Relaxed structures: Zn0.75Mg0.25Se/Ge on AlAs(110)

Each layer is strained to the substrate's lattice, and an alloy is one quasirandom cell.

Bulk Zn0.75Mg0.25Se, strained in its (110) plane (4 Mg, 16 Se and 12 Zn atoms), relaxed in r2SCAN+rVV10:
32
Lattice="8.0115 0 0 0 11.33 0 0 0 8.1561" pbc="T T T"
Zn 4.027 0.044 1.038
Zn 7.994 0.031 1.027
Se 6.017 4.234 1.027
Se 1.995 4.256 1.019
Zn 4.022 5.66 1.034
Zn 7.996 5.659 1.033
Se 6.008 9.939 1.012
Se 2.007 10.005 1.082
Se 8.003 1.403 3.05
Se 4.013 1.463 3.002
Zn 1.985 2.823 3.017
Zn 6.026 2.826 3.028
Se 0.001 7.112 2.992
Se 4.002 7.129 2.997
Zn 1.988 8.536 3.021
Zn 6.021 8.527 3.017
Se 1.944 9.897 5.049
Mg 4.006 0.028 5.096
Zn 7.991 0.01 5.08
Se 2.001 4.124 5.094
Se 6.011 4.121 5.094
Mg 4.009 5.652 5.082
Mg 8.008 5.652 5.083
Se 6.053 9.851 5.095
Se 8.009 1.386 7.137
Se 4.006 1.448 7.206
Zn 1.983 2.823 7.172
Zn 6.026 2.822 7.169
Se 4.066 7.067 7.192
Se 7.968 7.053 7.197
Mg 2.002 8.526 7.191
Zn 6.03 8.516 7.166

A superlattice of the two layers (64 Ge, 8 Mg, 32 Se and 24 Zn atoms), relaxed in r2SCAN:
128
Lattice="8.0115 0 0 0 11.33 0 0 0 32.2789" pbc="T T T"
Zn 8.003 5.649 0.944
Zn 4.004 11.311 0.933
Zn 4.002 5.655 0.965
Se 1.997 9.836 1.023
Se 6.004 9.832 1.048
Zn 8.003 11.313 0.959
Se 1.993 4.164 1.066
Se 6.007 4.166 1.059
Se 4.004 1.288 3.004
Zn 1.982 2.646 3.03
Zn 6.021 2.645 3.018
Se 8.01 6.948 3.03
Se 4.003 6.977 3.046
Zn 1.985 8.357 2.994
Zn 6.023 8.356 3.035
Se 8.003 1.231 3.079
Se 1.95 9.758 5
Se 2 3.973 5.09
Se 6.007 3.956 5.078
Mg 4.015 5.487 5.102
Mg 7.999 5.484 5.101
Se 6.054 9.703 5.096
Mg 4.014 11.206 5.097
Zn 7.991 11.189 5.104
Mg 1.997 8.373 7.123
Se 8.01 1.234 7.15
Se 4.005 1.288 7.204
Zn 1.986 2.665 7.164
Zn 6.023 2.661 7.157
Se 4.058 6.914 7.192
Se 7.968 6.9 7.195
Zn 6.025 8.357 7.157
Se 6.008 9.781 9.149
Se 1.996 4.102 9.154
Se 6.016 4.081 9.159
Zn 4.021 5.505 9.186
Zn 7.998 5.503 9.185
Se 2.005 9.838 9.177
Zn 4.023 11.206 9.187
Zn 7.995 11.199 9.185
Se 4.01 1.297 11.149
Zn 1.987 2.663 11.139
Zn 6.024 2.659 11.142
Se 0.002 6.949 11.147
Se 4.005 6.97 11.149
Zn 1.99 8.37 11.107
Zn 6.023 8.366 11.142
Se 8.005 1.245 11.199
Se 1.956 9.752 13.115
Se 6.009 3.946 13.198
Se 2.003 3.971 13.194
Mg 4.021 5.47 13.207
Mg 7.997 5.468 13.217
Se 6.054 9.697 13.196
Mg 4.019 11.202 13.244
Zn 7.991 11.171 13.223
Se 0.002 1.288 15.26
Se 7.94 6.944 15.319
Se 4.088 6.958 15.301
Mg 1.999 8.414 15.251
Se 4.006 1.351 15.352
Zn 1.98 2.8 15.362
Zn 6.034 2.795 15.375
Zn 6.027 8.523 15.369
Ge 1.998 4.298 17.239
Ge 6.022 4.28 17.264
Ge 2.012 9.999 17.259
Ge 6.012 9.993 17.258
Ge 0.009 0.046 17.433
Ge 4.018 5.674 17.433
Ge 4.008 0.049 17.466
Ge 8.008 5.685 17.458
Ge 0 1.611 19.317
Ge 4.016 1.61 19.34
Ge 2.009 3.014 19.323
Ge 6.013 3.017 19.349
Ge 0.009 7.273 19.323
Ge 4.005 7.261 19.309
Ge 2.009 8.69 19.319
Ge 6.01 8.673 19.315
Ge 0.005 0.152 21.297
Ge 4.007 0.155 21.313
Ge 2.006 4.414 21.326
Ge 6.013 4.425 21.339
Ge 0.007 5.832 21.31
Ge 4.006 5.83 21.306
Ge 2.007 10.068 21.334
Ge 6.01 10.071 21.322
Ge 0.001 1.577 23.295
Ge 4.009 1.58 23.302
Ge 2.004 2.992 23.319
Ge 6.011 2.994 23.324
Ge 0.004 7.249 23.305
Ge 4.006 7.248 23.303
Ge 2.005 8.661 23.331
Ge 6.011 8.659 23.322
Ge 0 0.162 25.294
Ge 4.007 0.163 25.295
Ge 2.002 4.41 25.317
Ge 6.01 4.411 25.321
Ge 0 5.825 25.294
Ge 4.006 5.824 25.294
Ge 2.003 10.081 25.321
Ge 6.009 10.079 25.317
Ge 4.005 1.579 27.285
Ge 8.01 1.576 27.291
Ge 2.001 2.99 27.317
Ge 6.008 2.99 27.319
Ge 4.004 7.243 27.285
Ge 8.01 7.244 27.284
Ge 2.001 8.658 27.315
Ge 6.007 8.657 27.316
Ge 4.003 0.183 29.284
Ge 8.009 0.181 29.297
Ge 1.999 4.433 29.309
Ge 6.006 4.434 29.307
Ge 4.003 5.844 29.286
Ge 8.008 5.846 29.283
Ge 2.001 10.098 29.304
Ge 6.005 10.098 29.309
Ge 1.999 2.873 31.207
Ge 6.004 2.874 31.202
Ge 2 8.529 31.19
Ge 6.003 8.529 31.199
Ge 4.003 1.476 31.351
Ge 8.007 1.479 31.368
Ge 4.001 7.13 31.358
Ge 8.008 7.136 31.351
